Relaxed structures from a DFT study of the gas-phase ligand exchange CrO2Cl2 + Al(CH3)3 → CrO2(CH3)Cl + Al(CH3)2Cl

They can include metastable forms and fragments. Learned potentials proposed many of the starting structures.

A free molecule (1 C, 1 Cl, 1 Cr, 3 H and 2 O atoms, singlet), relaxed in ωB97X-D3(BJ):
8
pbc="F F F"
Cr 0.271 -0.328 -0.83
C -0.2 0.319 0.969
H -1.16 -0.156 1.217
H -0.288 1.411 0.882
H 0.584 0.035 1.682
Cl -1.266 0.231 -2.166
O 0.428 -1.846 -0.643
O 1.63 0.334 -1.111

The products' complex (1 Al, 3 C, 2 Cl, 1 Cr, 9 H and 2 O atoms, singlet), relaxed in ωB97X-D3(BJ):
18
pbc="F F F"
Cr -0.692 1.714 -0.845
Cl -0.119 0.151 2.19
Cl -2.52 1.891 0.136
O -0.049 0.269 -0.924
O -0.747 2.336 -2.234
Al 0.021 -1.161 0.462
C 0.677 2.817 0.023
H 0.775 2.378 1.025
H 0.251 3.83 0.024
H 1.603 2.759 -0.562
C -1.637 -2.117 0.091
H -1.624 -2.602 -0.9
H -1.809 -2.91 0.839
H -2.512 -1.447 0.128
C 1.816 -1.864 0.175
H 2.582 -1.073 0.234
H 1.915 -2.357 -0.807
H 2.068 -2.614 0.945
